Relaxed surfaces of AlP (P63mc)

Miller indices refer to the conventional cell with roughly a = 3.8 Å, c = 6.3 Å. A slab's termination, or an adsorbate's site, needn't be the most stable one. Unless it was free, the lattice is the bulk crystal's, which may come from another functional.

A (10-10) slab (10 Al and 10 P atoms), relaxed in r2SCAN+rVV10:
20
Lattice="3.8263 0 0 0 6.2776 0 0 0 28.2792" pbc="T T F"
P 1.913 2.441 6.639
Al 1.913 0.321 7.356
Al 0 3.022 7.87
P 0 5.435 7.987
P 0 2.325 10.17
Al 0 6.24 10.251
Al 1.913 3.073 11.318
P 1.913 5.441 11.361
P 1.913 2.31 13.558
Al 1.913 6.228 13.592
Al 0 3.089 14.687
P 0 5.449 14.722
P 0 2.302 16.918
Al 0 6.212 16.961
Al 1.913 3.101 18.028
P 1.913 5.464 18.109
P 1.913 2.296 20.292
Al 1.913 6.161 20.409
Al 0 3.46 20.923
P 0 5.58 21.641

A (21-30) slab (18 Al and 18 P atoms), relaxed in r2SCAN+rVV10:
36
Lattice="6.2776 0 0 0 10.1234 0 0 0 24.357" pbc="T T F"
P 2.37 8.031 6.697
P 5.493 5.623 7.173
Al 0.228 7.664 7.388
Al 3.335 6.207 7.682
P 2.397 1.536 7.916
Al 3.008 9.461 8.466
Al 0.269 1.284 8.609
P 5.419 9.377 8.575
Al 6.206 5.058 9.339
P 2.307 5.043 9.429
Al 3.058 2.812 9.757
P 5.436 2.881 9.872
P 2.305 8.689 10.638
Al 6.213 8.663 10.735
Al 3.067 6.507 11.137
P 5.436 6.47 11.101
P 2.302 2.18 11.931
Al 6.212 2.181 12.009
Al 3.074 10.112 12.348
P 5.441 10.112 12.426
Al 6.206 5.786 13.22
P 2.298 5.823 13.256
Al 3.075 3.63 13.622
P 5.443 3.604 13.719
P 2.297 9.412 14.485
Al 6.197 9.481 14.6
P 5.445 7.25 14.928
Al 3.067 7.234 15.018
Al 3.407 0.885 15.748
P 2.28 2.916 15.782
Al 6.147 2.832 15.891
P 5.535 0.633 16.441
Al 0.197 6.085 16.675
Al 3.367 4.628 16.969
P 2.355 6.67 17.184
P 5.509 4.262 17.66

A (10-10) slab (14 Al and 14 P atoms), relaxed in r2SCAN+rVV10 with the first 8 atoms held:
28
Lattice="3.8263 0 0 0 6.2776 0 0 0 34.9065" pbc="T T F"
Al 0 3.136 14.692
P 0 5.489 14.692
P 0 2.351 16.901
Al 0 6.275 16.901
Al 1.913 3.136 18.006
P 1.913 5.489 18.006
P 1.913 2.351 20.215
Al 1.913 6.275 20.215
P 1.913 2.487 6.624
Al 1.913 0.364 7.338
Al 0 3.067 7.857
P 0 5.48 7.973
Al 0 0.01 10.235
P 0 2.37 10.158
Al 1.913 3.119 11.308
P 1.913 5.487 11.342
Al 1.913 0.002 13.568
P 1.913 2.361 13.55
Al 0 3.141 21.339
P 0 5.5 21.356
P 0 2.349 23.565
Al 0 6.257 23.599
Al 1.913 3.149 24.672
P 1.913 5.509 24.749
P 1.913 2.341 26.934
Al 1.913 6.206 27.05
Al 0 3.503 27.569
P 0 5.625 28.283
